Relaxed surfaces of ScNbO4 (I-4)

Miller indices refer to the conventional cell with roughly a = 9.6 Å, c = 6.3 Å. A slab's termination, or an adsorbate's site, needn't be the most stable one. Unless it was free, the lattice is the bulk crystal's, which may come from another functional.

A (110) slab (8 Nb, 32 O and 8 Sc atoms), relaxed in r2SCAN:
48
Lattice="6.2795 0 0 3.1398 6.7539 0 0 0 27.7521" pbc="T T F"
O 4.011 1.611 7.335
O 6.954 1.78 7.453
Nb 5.424 1.687 8.456
Sc 2.368 1.691 8.56
O 2.467 3.858 8.574
O 5.364 6.296 8.628
O 5.399 3.768 8.703
O 8.76 6.388 8.708
Nb 3.922 5.048 9.035
Sc 7.071 5.1 8.972
O 3.992 1.65 9.975
O 7.057 1.751 10.074
O 3.89 4.998 10.875
O 7.148 5.119 10.932
Nb 7.039 1.652 11.916
Sc 3.929 1.667 11.982
O 5.609 0.314 12.139
O 2.25 0.401 12.124
O 2.281 3.057 12.138
O 5.603 2.953 12.206
Sc 5.507 5.056 12.289
Nb 8.582 5.011 12.394
O 3.819 5.042 13.518
O 7.152 5.104 13.578
O 0.873 1.65 14.174
O 3.819 1.712 14.234
Nb 2.303 1.743 15.358
Sc 5.507 1.698 15.463
O 5.603 3.801 15.546
O 2.281 3.697 15.614
O 5.609 6.44 15.613
O 8.529 6.353 15.628
Sc 3.929 5.087 15.77
Nb 7.039 5.102 15.836
O 0.869 1.635 16.82
O 3.89 1.756 16.877
O 7.057 5.003 17.678
O 3.992 5.104 17.777
Nb 3.922 1.706 18.717
Sc 0.791 1.654 18.78
O 2.48 0.366 19.044
O 5.399 2.986 19.049
O 5.364 0.458 19.124
O 2.467 2.896 19.178
Sc 2.368 5.063 19.192
Nb 5.424 5.067 19.296
O 6.954 4.974 20.299
O 4.011 5.143 20.417

A (101) slab (8 Nb, 32 O and 8 Sc atoms), relaxed in r2SCAN with the first 20 atoms held:
48
Lattice="7.448 0 0 1.3236 7.3295 0 0 0 24.5706" pbc="T T F"
O 8.013 5.572 10.242
Nb 6.199 5.354 10.923
Sc 1.892 1.547 10.952
Sc 5.59 1.575 10.981
Sc 2.51 5.193 10.952
O 4.462 4.869 11.661
O 7.456 1.13 11.846
O 6.177 7.079 11.809
O 1.863 3.437 11.873
O 6.832 4.446 12.697
O 4.836 2.161 12.835
O 2.398 0.712 12.851
O 1.859 5.859 12.874
Nb 0.632 0.355 13.522
Nb 1.078 4.041 13.551
Sc 4.905 4.133 13.562
Nb 4.339 0.485 13.697
O 6.153 0.181 14.314
O 0.537 2.345 14.275
O 5.011 6.09 14.329
O 5.044 2.821 7.542
O 7.357 4.36 7.544
O 2.122 6.455 7.467
O 3.097 0.776 7.574
Nb 3.732 6.529 8.333
Nb 3.427 2.631 8.377
Sc 7.715 6.269 8.378
Nb 6.966 2.81 8.455
O 6.362 0.94 8.897
O 1.364 2.388 8.892
O 3.244 4.497 8.874
O 5.653 5.973 9.106
O 3.774 1.957 10.037
O 3.16 7.008 10.003
O 6.334 3.376 10.096
O 3.002 3.823 14.298
O 8.085 4.784 15.208
O 2.461 7.154 15.232
O 3.722 1.196 15.292
O 5.344 3.391 15.511
Nb 3.416 3.353 16.101
Sc 7.317 2.798 16.211
Sc 4.441 6.627 16.233
Sc 7.877 6.796 16.257
O 1.918 2.621 16.846
O 3.428 4.978 16.918
O 6.785 1.218 17.021
O 6.148 6.328 16.967

A (201) slab (24 Nb, 96 O and 24 Sc atoms), relaxed in r2SCAN with the first 52 atoms held:
144
Lattice="9.5515 0 0 0 15.7784 0 0 0 25.9446" pbc="T T F"
O 8.08 13.247 10.808
O 3.333 13.292 10.892
O 0.875 3.975 11.265
O 0.969 11.834 11.251
O 5.638 3.797 11.378
O 5.767 11.706 11.37
Sc 0.026 2.088 11.528
Nb 4.643 2.127 11.511
Nb 4.909 9.989 11.476
Sc 9.525 9.962 11.508
O 3.9 0.331 11.661
O 3.807 8.226 11.693
O 8.689 0.175 11.802
O 8.56 8.077 11.785
O 6.236 6.621 12.148
O 1.455 6.683 12.263
O 6.218 14.351 12.285
Nb 2.366 12.531 12.403
O 1.472 14.421 12.351
Sc 7.176 4.739 12.463
Sc 2.376 4.771 12.505
O 3.321 10.873 12.586
Nb 7.186 12.692 12.615
O 3.304 2.859 12.709
O 8.091 10.967 12.676
O 8.109 2.903 12.793
O 5.745 1.446 13.152
O 5.651 9.365 13.166
O 0.991 1.318 13.27
O 0.862 9.187 13.279
Sc 4.802 7.478 13.428
Nb 9.418 7.517 13.411
Nb 0.133 15.379 13.376
Sc 4.75 15.352 13.409
O 8.676 5.721 13.561
O 8.582 13.616 13.594
O 3.914 5.565 13.702
O 3.784 13.467 13.686
O 1.46 12.011 14.049
O 1.442 3.963 14.186
O 6.231 12.073 14.164
Nb 7.142 2.143 14.304
O 6.247 4.032 14.251
Sc 2.4 10.129 14.364
Sc 7.151 10.161 14.405
O 8.096 0.484 14.486
Nb 2.41 2.304 14.515
O 3.316 0.579 14.577
O 8.08 8.249 14.609
O 3.333 8.293 14.693
O 0.969 6.836 15.053
O 0.875 14.755 15.066
O 4.548 14.335 6.613
O 5.937 8.415 7.332
O 6.153 1.032 7.399
O 1.146 8.722 7.446
O 1.142 0.952 7.461
O 4.255 5.532 7.619
O 8.989 5.258 7.899
O 8.777 13.235 7.9
Nb 5.019 15.356 7.911
Sc 0.107 7.242 7.998
Sc 0.015 15.069 8.007
Nb 4.818 7.197 8.117
O 6.014 11.365 8.385
O 1.63 3.604 8.532
O 1.466 11.635 8.529
O 6.234 3.544 8.561
Sc 7.019 9.792 8.634
Nb 2.134 1.798 8.737
Sc 2.154 9.774 8.731
O 3.397 0.211 8.753
O 8.148 0.201 8.94
Nb 7.065 1.97 8.872
O 8.106 7.91 9.019
O 3.359 7.986 8.967
Nb 9.547 12.38 9.349
O 5.7 14.263 9.283
Nb 0.165 4.555 9.422
Sc 4.699 4.519 9.47
O 1.078 6.316 9.515
O 5.774 6.371 9.513
O 0.959 14.232 9.493
O 8.692 2.799 9.637
Sc 4.926 12.328 9.587
O 8.641 10.676 9.68
O 3.812 2.638 9.825
O 3.867 10.535 9.956
O 1.408 1.154 10.283
O 6.177 1.235 10.331
O 1.366 8.913 10.389
O 6.179 8.987 10.376
O 8.128 5.469 10.636
Nb 7.266 7.154 10.599
Sc 2.452 15.044 10.591
Sc 7.267 15.037 10.597
O 3.338 5.575 10.734
Nb 2.417 7.28 10.752
O 5.793 6.722 15.198
Sc 0.153 12.917 15.242
Nb 4.724 12.929 15.245
Nb 4.873 4.993 15.268
Sc 0.089 5.071 15.297
O 5.644 14.58 15.252
O 3.804 3.236 15.504
O 8.511 3.171 15.53
O 8.585 11.033 15.628
O 3.784 11.191 15.563
O 6.317 1.649 16.027
O 1.456 1.72 16.051
O 6.237 9.39 16.139
O 1.4 9.486 16.272
O 8.14 13.71 16.331
O 3.418 5.856 16.372
Sc 2.548 15.705 16.374
O 8.164 5.98 16.477
Nb 2.438 7.641 16.453
Nb 7.096 7.659 16.493
O 3.378 13.742 16.512
Sc 7.225 15.653 16.481
O 5.745 4.333 16.913
O 5.779 12.137 16.919
O 1.016 12.071 17.019
Nb 9.246 2.552 17.116
O 0.926 4.094 17.056
Sc 4.623 10.226 17.124
Nb 9.409 10.315 17.098
Sc 4.619 2.476 17.313
O 8.802 0.767 17.353
O 3.726 8.532 17.434
O 8.532 8.737 17.421
O 3.829 0.729 17.451
Nb 7.298 12.879 17.73
Sc 2.463 4.962 17.926
Sc 7.185 5.07 17.931
O 1.598 6.836 17.888
Nb 2.59 12.683 17.937
O 6.412 6.98 18.032
O 8.207 3.401 18.402
O 8.407 11.456 18.422
O 6.774 14.476 18.351
O 3.636 3.607 18.542
O 3.658 11.316 18.563
O 2.086 13.841 19.114

A (112) slab (16 Nb, 64 O and 16 Sc atoms), relaxed in r2SCAN with the first 39 atoms held:
96
Lattice="7.448 0 0 0 13.5078 0 0 0 28.0168" pbc="T T F"
O 3.735 1.738 11.687
O 3.722 8.401 11.89
O 4.462 5.016 12.025
O 4.316 11.861 12.166
O 1.865 13.085 12.547
Nb 1.956 8.333 12.646
O 1.86 10.459 12.568
Sc 1.892 1.679 12.662
Sc 5.59 1.716 12.678
O 1.863 3.778 12.777
O 1.859 6.399 12.758
Nb 5.663 8.521 12.757
O 6.832 5.028 13.144
O 6.689 11.866 13.292
O 0.029 8.48 13.444
O 0.008 1.642 13.648
O 5.011 7.177 14.009
O 4.998 9.803 14.026
Nb 4.876 11.929 14.004
Nb 1.078 4.987 14.089
Sc 4.905 5.075 14.063
Sc 1.186 11.792 14.093
O 4.853 0.355 14.15
O 4.836 2.976 14.159
O 2.411 8.492 14.534
O 2.398 1.647 14.737
O 3.139 11.77 14.873
O 2.993 5.107 15.013
O 0.537 3.705 15.415
O 0.541 6.331 15.394
Nb 0.632 1.579 15.494
Sc 0.568 8.433 15.509
Sc 4.266 8.469 15.525
Nb 4.339 1.767 15.605
O 0.54 10.532 15.625
O 0.535 13.152 15.605
O 5.509 11.782 15.991
O 5.366 5.112 16.139
O 6.153 1.726 16.291
O 2.507 5.105 7.405
O 0.228 7.012 8.419
O 7.416 3.014 8.45
Sc 0.5 5.175 8.451
Nb 3.767 5.143 8.703
O 4.987 1.74 9.048
O 5.022 8.26 8.976
O 5.698 5.103 9.228
O 3.129 3.725 9.711
Sc 6.826 8.26 9.688
O 3.054 6.382 9.815
Nb 3.346 1.519 9.909
Nb 6.908 1.972 9.86
Sc 3.373 8.597 9.881
O 3.042 13.258 9.85
O 3.164 10.547 9.963
O 0.579 11.697 10.333
O 1.32 1.762 10.485
O 0.593 5.04 10.501
O 1.315 8.395 10.847
O 6.281 0.435 11.051
Nb 2.253 11.704 11.092
O 6.291 3.094 11.216
Nb 6.226 5.202 11.178
O 6.204 7.065 11.322
O 6.096 9.704 11.3
Sc 6.265 11.844 11.312
Sc 2.484 5.037 11.374
O 6.115 8.41 16.435
Nb 3.492 5.187 16.792
O 3.683 0.403 16.851
O 3.742 3.041 16.89
Nb 7.214 11.773 16.862
Sc 3.606 11.924 16.912
O 3.534 9.822 16.991
O 3.547 7.135 17.062
Sc 7.325 4.961 17.173
O 1.119 1.711 17.328
O 1.097 8.471 17.675
O 1.988 4.93 17.78
O 1.671 11.852 17.783
Nb 6.473 8.314 18.245
O 6.707 13.091 18.222
Sc 6.542 1.839 18.335
O 6.645 10.496 18.286
Sc 3.098 1.592 18.441
O 6.748 3.705 18.432
Nb 2.914 8.761 18.362
O 6.826 6.593 18.475
O 4.784 8.456 19.092
O 4.811 1.541 19.224
O 4.021 11.865 19.156
Sc 6.012 11.912 19.591
Nb 2.015 12.009 19.626
O 2.386 9.82 19.728
O 2.138 0.303 19.779
O 0.393 11.74 20.525

A (001) slab (16 Nb, 64 O and 16 Sc atoms), relaxed in r2SCAN:
96
Lattice="9.5515 0 0 0 9.5515 0 0 0 26.0969" pbc="T T F"
O 3.488 3.562 7.308
O 6.064 5.99 7.308
O 8.12 3.778 7.46
O 1.431 5.773 7.46
O 6.12 1.026 7.552
O 3.432 8.525 7.552
O 1.402 0.914 7.68
Sc 9.524 2.497 7.729
Sc 0.027 7.054 7.729
O 8.15 8.638 7.68
Nb 4.75 2.407 7.94
Nb 4.802 7.144 7.94
Sc 2.325 4.746 8.809
Sc 7.226 4.805 8.809
Nb 7.224 0.121 8.879
Nb 2.327 9.431 8.879
O 3.765 1.437 9.15
O 5.786 8.115 9.15
O 8.563 1.47 9.176
O 0.901 3.325 9.218
O 5.634 3.404 9.16
O 3.918 6.147 9.16
O 8.651 6.226 9.218
O 0.988 8.081 9.176
O 6.227 0.881 10.548
O 3.325 8.671 10.548
O 1.444 0.946 10.567
O 8.107 8.605 10.567
O 8.099 3.782 10.679
O 1.452 5.77 10.679
Nb 0.132 2.324 10.818
O 3.326 3.854 10.776
O 6.225 5.697 10.776
Nb 9.42 7.227 10.818
Sc 4.765 2.287 10.921
Sc 4.787 7.265 10.921
Nb 7.117 4.642 12.041
Nb 2.434 4.91 12.041
Sc 7.101 0.037 12.165
O 8.683 1.457 12.167
O 1.011 3.303 12.169
O 8.541 6.248 12.169
O 0.868 8.095 12.167
Sc 2.45 9.515 12.165
O 5.762 3.312 12.383
O 3.789 6.239 12.383
O 3.918 1.393 12.464
O 5.634 8.158 12.464
O 8.158 3.918 13.633
O 1.393 5.634 13.633
O 3.312 3.789 13.714
O 6.239 5.762 13.714
O 1.457 0.868 13.93
O 6.248 1.011 13.928
Sc 0.037 2.45 13.932
Sc 9.515 7.101 13.932
O 3.303 8.541 13.928
O 8.095 8.683 13.93
Nb 4.642 2.434 14.056
Nb 4.91 7.117 14.056
Sc 2.287 4.787 15.176
Sc 7.265 4.765 15.176
Nb 7.227 0.132 15.279
O 5.697 3.326 15.321
O 3.854 6.225 15.321
Nb 2.324 9.42 15.279
O 3.782 1.452 15.417
O 5.77 8.099 15.417
O 8.605 1.444 15.53
O 0.881 3.325 15.549
O 8.671 6.227 15.549
O 0.946 8.107 15.53
O 6.226 0.901 16.878
O 1.47 0.988 16.921
O 8.115 3.765 16.947
O 3.404 3.918 16.937
O 6.147 5.634 16.937
O 1.437 5.786 16.947
O 8.081 8.563 16.921
O 3.325 8.651 16.878
Nb 0.121 2.327 17.218
Nb 9.431 7.224 17.218
Sc 4.805 2.325 17.288
Sc 4.746 7.226 17.288
Nb 7.144 4.75 18.157
Nb 2.407 4.802 18.157
Sc 2.497 0.027 18.368
O 8.638 1.402 18.417
O 0.914 8.15 18.417
Sc 7.054 9.524 18.368
O 1.026 3.432 18.545
O 8.525 6.12 18.545
O 3.778 1.431 18.637
O 5.773 8.12 18.637
O 5.99 3.488 18.789
O 3.562 6.064 18.789

A (310) slab (16 Nb, 64 O and 16 Sc atoms), relaxed in r2SCAN:
96
Lattice="6.2795 0 0 3.1398 15.1022 0 0 0 30.8889" pbc="T T F"
O 7.109 12.107 7.393
O 3.759 12.561 7.391
Nb 8.549 12.424 8.477
Sc 5.457 12.552 8.547
O 2.44 10.727 9.376
O 5.361 10.714 9.436
O 7.17 13.369 9.579
O 3.837 13.271 9.772
Nb 3.945 9.742 10.432
Sc 7.06 9.743 10.367
O 4.012 5.968 10.457
O 6.955 6.218 10.46
O 2.477 8.529 10.559
O 5.385 8.508 10.684
O 2.279 0.317 10.904
O 5.622 0.299 11.158
Nb 3.998 14.364 11.336
Nb 5.432 6.495 11.446
Sc 7.066 14.323 11.437
Sc 2.368 6.586 11.522
O 3.879 10.632 12.013
O 7.148 10.716 12.023
O 5.437 13.11 12.158
O 8.67 13.033 12.255
O 2.224 4.733 12.546
O 5.634 4.822 12.557
O 4.005 7.219 12.766
O 7.041 7.371 12.79
Sc 5.505 11.432 13.232
Nb 8.579 11.52 13.32
Sc 3.941 3.831 13.388
O 0.881 0.002 13.454
O 3.821 0.168 13.454
Nb 0.808 3.781 13.486
O 5.607 2.546 13.626
O 2.283 2.51 13.743
O 2.297 9.47 13.997
O 5.594 9.427 14.112
Nb 7.118 8.291 14.408
O 3.823 11.872 14.382
O 7.136 11.953 14.425
Nb 2.31 0.533 14.507
Sc 3.94 8.224 14.531
Sc 5.51 0.617 14.553
O 7.044 4.608 15.124
O 4.01 4.741 15.118
O 2.244 7.139 15.222
O 5.606 7.072 15.28
O 5.606 14.071 15.609
O 8.524 14.004 15.667
O 0.87 1.3 15.77
O 3.904 1.433 15.765
Sc 2.37 5.424 16.336
Nb 5.45 5.508 16.382
Sc 3.94 12.919 16.357
O 7.136 9.191 16.464
O 3.823 9.271 16.507
Nb 7.118 12.852 16.481
O 5.594 11.716 16.777
O 8.576 11.673 16.891
O 5.423 3.531 17.146
O 2.467 3.495 17.263
Nb 3.948 2.26 17.403
O 6.961 5.873 17.434
O 4.02 6.039 17.435
Sc 0.801 2.21 17.501
Nb 2.3 9.623 17.569
Sc 5.505 9.711 17.657
O 7.041 13.772 18.098
O 4.005 13.924 18.123
O 2.494 1.219 18.331
O 5.364 1.308 18.343
O 2.391 8.11 18.634
O 5.437 8.033 18.731
O 7.148 10.427 18.866
O 3.879 10.511 18.876
Nb 5.432 14.648 19.443
Sc 8.647 14.558 19.367
Sc 7.066 6.82 19.452
Nb 3.998 6.78 19.553
O 2.482 5.742 19.731
O 5.419 5.724 19.985
O 5.385 12.635 20.204
O 8.756 12.614 20.33
O 0.873 0.073 20.432
O 6.955 14.925 20.429
Nb 3.945 11.401 20.457
Sc 7.06 11.4 20.522
O 3.837 7.872 21.117
O 7.17 7.774 21.31
O 2.44 10.416 21.513
O 5.361 10.429 21.453
Sc 5.457 8.591 22.342
Nb 2.27 8.72 22.411
O 3.759 8.582 23.498
O 7.109 9.036 23.496

A (211) slab (24 Nb, 96 O and 24 Sc atoms), relaxed in r2SCAN with the first 52 atoms held:
144
Lattice="11.4308 0 0 -4.5315 14.1901 0 0 0 25.4956" pbc="T T F"
O -1.709 5.892 10.982
O -3.975 12.987 10.982
O 4.136 6.005 11.103
O 1.87 13.1 11.103
O 7.022 5.585 11.504
O 4.756 12.68 11.504
Sc 0.699 0.82 11.622
Sc -0.46 4.331 11.641
Sc 5.299 4.327 11.604
O 1.21 5.647 11.567
Sc -1.567 7.915 11.622
Sc -2.726 11.426 11.641
Sc 3.033 11.422 11.604
O -1.056 12.742 11.567
O 9.349 3.022 11.711
O 3.564 3.089 11.733
O 7.083 10.117 11.711
O 1.298 10.184 11.733
Nb 6.428 0.742 11.767
Nb 4.162 7.837 11.767
O 6.446 2.651 12.159
O 4.18 9.746 12.159
O 0.831 2.797 12.273
O -1.435 9.892 12.273
O 8.012 0.66 12.853
O 2.378 0.789 12.94
O 5.746 7.756 12.853
O 0.112 7.884 12.94
O 5.183 0.321 13.193
O 10.812 0.369 13.198
O 2.917 7.416 13.193
O 8.546 7.464 13.198
Nb 2.475 2.843 13.32
Nb 7.091 6.175 13.333
Nb 0.209 9.938 13.32
Nb 4.825 13.27 13.333
Sc 8.159 2.715 13.418
Nb 1.153 6.313 13.398
Sc 5.893 9.81 13.418
Nb -1.113 13.408 13.398
O -0.35 5.134 13.617
O 5.484 5.098 13.577
O -2.616 12.23 13.617
O 3.219 12.193 13.577
O 2.463 4.693 13.843
O 0.197 11.788 13.843
O 8.287 4.779 13.95
O 6.022 11.874 13.95
O 4.006 2.677 14.514
O 1.74 9.772 14.514
O 9.851 2.791 14.635
O 7.586 9.886 14.635
O 6.708 2.189 7.31
O 1.004 2.392 7.277
O -1.285 9.458 7.294
Sc 7.483 0.54 8.022
Sc 1.843 0.574 8.031
O 1.375 8.731 8.041
O -1.563 12.756 8.017
O 3.625 1.591 8.054
O 0.702 5.719 8.08
Sc -0.376 7.62 8.058
O 5.885 9.307 8.073
O 9.332 1.667 8.154
O -2.012 6.435 8.232
O 3.629 6.521 8.241
O 1.519 13.462 8.219
Sc 6.487 3.781 8.252
O -4.294 13.589 8.266
Nb 0.795 3.847 8.367
Sc 5.297 7.318 8.368
Nb -1.445 10.93 8.374
Sc 4.48 10.925 8.397
O 6.681 5.907 8.462
O 4.464 12.895 8.455
O 2.384 3.928 9.32
O 8.202 4.007 9.342
O 0.134 11.007 9.344
O 5.092 3.581 9.642
Nb 8.355 5.963 9.627
O -2.825 10.576 9.607
O 2.957 10.588 9.607
O -0.493 3.519 9.661
O 5.937 11.201 9.66
Sc 0.397 13.119 9.672
Nb 6.027 13.221 9.67
Nb 3.674 2.223 9.758
Sc 2.575 5.987 9.775
Nb 1.427 9.34 9.757
O 1.927 1.248 9.932
Nb 9.167 2.269 9.859
Nb 6.875 9.457 9.935
O 7.557 1.241 10.038
O -0.289 8.299 9.951
O 8.143 7.955 10.139
O 5.458 8.189 10.233
O 10.427 0.82 10.434
O 4.815 0.884 10.464
O 2.559 7.983 10.469
O 1.354 2.259 15.004
O -0.899 9.369 14.994
O 6.925 2.456 15.068
O 4.698 9.416 15.066
Sc 10.971 1.104 15.166
Sc 5.22 1.15 15.228
Sc 8.748 8.248 15.176
Sc 2.896 8.268 15.178
O 1.385 6.897 15.28
O 7.02 7.037 15.299
Sc 1.759 11.819 15.321
O -0.878 14.018 15.286
Sc 3.979 4.551 15.365
Nb 9.832 4.551 15.42
O 4.783 14.082 15.372
Nb 7.544 11.619 15.484
O -1.525 6.55 15.708
O 4.18 6.637 15.745
O -3.822 13.6 15.753
O 1.874 13.784 16.059
O 3.557 11.689 16.389
O -0.062 4.592 16.571
O -2.304 11.683 16.565
O 8.509 4.272 16.68
Sc 0.134 6.64 16.749
Nb 5.764 6.806 16.654
O 0.407 11.305 16.733
Sc -2.128 13.73 16.747
Nb 1.398 2.754 16.821
Nb 6.891 3.061 16.828
O 2.637 4.228 16.751
Nb -0.814 9.871 16.821
Nb 4.54 10.152 16.767
O 6.314 11.135 16.779
Nb 3.619 13.984 16.924
O -0.282 1.974 17.007
O 5.226 2.3 16.95
O 5.895 4.932 17.048
O -2.512 9.068 16.996
O 3.11 9.051 17.062
O 2.344 1.357 17.586
O 7.853 1.626 17.573
O 5.64 8.333 17.627
O 0.113 8.457 17.58
O 4.143 13.253 18.39

A (130) slab (16 Nb, 64 O and 16 Sc atoms), relaxed in r2SCAN:
96
Lattice="6.2795 0 0 3.1398 15.1022 0 0 0 29.7321" pbc="T T F"
O 5.654 1.545 7.211
O 2.304 1.153 7.482
Nb 0.861 2.023 8.195
Sc 3.959 2.182 8.175
O 4 5.832 8.24
O 6.934 5.975 8.445
O 2.239 3.433 8.546
O 5.584 3.471 8.794
Nb 5.42 5.336 9.257
Sc 2.359 5.364 9.338
O 0.688 1.089 9.881
O 4.058 1.151 9.942
O 2.454 7.324 10.355
O 5.4 7.168 10.466
O 3.951 4.811 10.695
O 7.045 4.824 10.816
Sc 2.358 0.871 11.226
Nb 5.47 0.908 11.339
Nb 3.935 8.124 11.273
Sc 7.062 8.245 11.251
O 7.144 11.938 11.309
O 2.469 9.524 11.549
O 5.347 9.471 11.472
O 3.808 12.029 11.489
O 5.556 2.621 12.009
O 2.248 2.688 11.956
O 0.676 0.09 12.193
O 4.015 0.117 12.257
Nb 8.567 11.384 12.29
Sc 5.502 11.377 12.421
Sc 3.919 3.968 12.458
Nb 7.12 4.067 12.47
O 3.863 7.346 12.958
O 7.158 7.414 13.046
O 5.599 4.941 13.228
O 2.28 5.053 13.215
O 5.598 13.21 13.517
O 7.13 10.668 13.626
O 8.552 13.071 13.582
O 3.887 10.705 13.759
Sc 5.498 6.821 14.246
Sc 3.926 14.221 14.244
O 0.859 2.841 14.328
Nb 7.115 14.134 14.26
O 3.818 2.895 14.43
Nb 2.307 6.84 14.389
O 5.387 0.381 14.643
O 2.44 0.464 14.627
O 2.44 8.598 15.105
O 5.387 8.681 15.089
Nb 2.307 2.221 15.343
O 3.818 6.166 15.302
O 7.138 6.221 15.404
Sc 5.498 2.24 15.486
Sc 7.066 9.942 15.488
Nb 3.975 10.03 15.472
O 7.027 13.458 15.973
O 5.412 11.092 16.15
O 3.99 13.496 16.106
O 2.459 10.953 16.215
O 2.28 4.008 16.517
O 5.599 4.121 16.504
O 0.879 1.647 16.686
O 3.863 1.715 16.774
Nb 7.12 4.994 17.262
Sc 3.919 5.094 17.274
Sc 8.641 12.787 17.311
Nb 5.427 12.779 17.442
O 4.015 8.944 17.475
O 6.956 8.972 17.539
O 5.556 6.441 17.723
O 2.248 6.373 17.776
O 6.948 12.134 18.243
O 5.608 14.64 18.183
O 8.487 14.692 18.26
Nb 5.47 8.153 18.393
O 4.004 12.226 18.423
Sc 0.783 0.816 18.481
Nb 3.935 0.938 18.459
Sc 2.358 8.191 18.506
O 7.045 4.237 18.917
O 3.951 4.251 19.037
O 5.4 1.894 19.266
O 2.454 1.737 19.378
O 4.058 7.91 19.791
O 6.968 7.972 19.851
Sc 2.359 3.697 20.394
Nb 5.42 3.725 20.475
O 5.584 5.59 20.938
O 2.239 5.629 21.186
O 0.654 3.087 21.287
O 4 3.229 21.492
Nb 7.14 7.038 21.537
Sc 3.959 6.879 21.557
O 2.304 7.908 22.25
O 5.654 7.517 22.521

A (123) slab (24 Nb, 96 O and 24 Sc atoms), relaxed in r2SCAN with the first 72 atoms held:
144
Lattice="7.448 0 0 -1.3236 20.4608 0 0 0 28.8307" pbc="T T F"
O 6.335 0.21 11.767
O 1.86 10.344 11.762
O 4.462 4.878 11.983
O 3.735 1.585 12.104
Nb 1.956 8.249 12.136
Sc 4.905 18.597 12.112
Nb 5.663 8.451 12.22
O 0.008 15.14 12.18
Nb 1.078 18.513 12.15
O -0.759 11.838 12.284
O 1.859 6.35 12.516
O 4.836 16.532 12.5
O 1.863 3.757 12.9
O 0.029 8.506 12.905
O 4.853 13.935 12.856
Nb 4.876 12 12.98
O 2.993 18.761 13.049
Sc 1.892 1.662 13.077
Sc 5.59 1.701 13.088
O 6.832 5.046 13.089
Sc 1.186 11.877 13.087
O 4.998 9.897 13.298
O 2.398 15.296 13.257
O 0.541 20.026 13.256
O 5.011 7.294 13.647
O 0.537 17.428 13.642
O 3.139 11.963 13.862
Nb 1.078 5.137 14.03
Sc 4.905 5.221 13.992
O 2.411 8.67 13.984
Nb 0.632 15.334 14.016
O 0.008 1.763 14.059
Nb 4.339 15.536 14.099
O 5.366 18.922 14.163
O 4.836 3.155 14.379
O 0.535 13.434 14.395
O 4.853 0.559 14.735
O 0.54 10.842 14.779
O 6.153 15.59 14.785
O 2.993 5.384 14.929
Nb 3.552 19.084 14.86
Sc 0.568 8.747 14.957
Sc 4.266 8.785 14.968
O 5.509 12.131 14.969
Sc -0.138 18.961 14.967
O 2.398 1.92 15.136
O 0.541 6.65 15.135
O 3.674 16.982 15.177
O 0.537 4.052 15.521
O 3.687 14.379 15.526
O 1.815 19.047 15.742
Nb 0.632 1.957 15.895
O 6.132 8.848 15.939
Nb -0.246 12.221 15.909
Sc 3.582 12.305 15.872
O 1.088 15.754 15.863
Nb 4.339 2.159 15.979
O 5.366 5.546 16.043
O 0.535 0.058 16.275
O 3.512 10.24 16.259
O 3.53 7.643 16.615
O 6.153 2.214 16.665
Nb 3.552 5.708 16.739
O -0.784 17.926 16.659
Sc -0.138 5.585 16.847
O 1.669 12.469 16.808
Sc -0.755 15.831 16.837
Sc 2.942 15.87 16.847
O 4.185 19.215 16.848
O 1.074 9.004 17.016
O -0.783 13.734 17.015
O 3.674 3.605 17.057
O 2.975 4.776 7.389
O 0.358 6.002 8.23
O 5.027 7.32 8.25
Nb 4.201 5.572 8.459
Sc 1.203 4.226 8.572
O 0.131 2.439 8.811
O 3.377 10.358 9.105
Sc -0.254 7.443 9.261
O 5.495 4.53 9.371
O 0.628 11.21 9.389
Sc 3.99 8.567 9.533
O 5.064 1.248 9.569
O 2.772 3.242 9.78
O 3.122 6.167 9.777
O 6.25 13.527 9.932
Nb 2.215 11.383 10.249
Sc 6.251 11.72 10.247
Nb 3.339 1.291 10.316
Nb 6.941 1.545 10.314
O 1.324 8.169 10.331
O 3.74 15 10.339
O 5.803 9.227 10.393
O 0.606 4.737 10.535
O 1.648 19.988 10.513
O 6.227 6.794 11.005
O 1.249 1.441 11.074
Nb 6.255 4.87 11.125
Sc 5.5 14.914 11.099
O 1.918 17.184 11.143
O 4.306 11.699 11.238
Sc 2.069 15.18 11.193
Sc 2.585 4.68 11.253
O 1.839 12.939 11.292
O -0.671 18.392 11.423
O 6.31 2.858 11.505
O 3.755 8.229 11.515
O 3.69 0.976 17.432
O 6.697 11.173 17.485
O 1.103 2.331 17.708
O 2.044 5.654 17.738
Nb 6.453 8.999 17.733
Nb 2.869 9.345 17.721
Nb 5.895 19.36 17.701
Sc 2.245 19.48 17.671
O 4.789 15.869 17.786
O 4.065 12.598 18.066
O 2.231 17.404 18.143
O 6.852 7.341 18.168
O 6.749 4.518 18.337
O 4.72 9.174 18.509
Nb 2.111 12.748 18.584
O 2.215 14.687 18.577
O 0.37 19.519 18.639
Sc 6.55 2.698 18.653
Sc 6.027 12.849 18.7
Sc 3.083 2.424 18.795
O 6.677 0.311 18.916
O 2.376 10.668 18.9
O -0.222 16.085 18.959
O 5.338 18.182 19.314
O 0.527 12.657 19.507
O 4.795 2.548 19.558
Nb 5.149 16.074 19.576
Nb 1.575 16.519 19.622
O 5.5 14.342 20.037
O 2.7 19.724 20.226
O 2.11 1.315 20.298
O 3.472 16.279 20.388
Nb 0.733 19.981 20.44
Sc 4.741 19.756 20.454
O 1.025 17.697 20.833
O -0.886 19.771 21.387
